Relaxed point defects in Mg2B (P-3m1)

Each is one defect in a periodic cell, named by the atoms that it adds and removes. Nearby atoms may have rearranged, and its site needn't be the most stable one. Unless it was free, the lattice is the bulk crystal's, which may come from another functional.

One interstitial H atom (B6HMg12), relaxed in r2SCAN with the lattice free:
19
Lattice="-4.721 -2.7256 0.0001 4.721 -2.7256 -0.0001 0.0001 0 11.2138" pbc="T T T"
Mg -1.596 -2.776 1.597
Mg 1.534 -2.776 1.597
Mg -0.031 -0.035 1.597
H -0.031 -3.679 2.443
Mg -0.031 -3.679 4.313
Mg -1.605 -0.954 4.285
Mg 1.543 -0.954 4.285
Mg -3.162 -1.872 6.879
Mg 3.1 -1.872 6.879
Mg -0.031 -1.843 6.879
Mg -1.613 -2.766 9.507
Mg 1.552 -2.766 9.507
Mg -0.031 -0.055 9.507
B -0.031 -3.679 11.108
B -3.185 -1.859 11.137
B -0.031 -1.87 11.136
B 3.123 -1.859 11.136
B -1.605 -0.954 11.174
B 1.543 -0.954 11.174
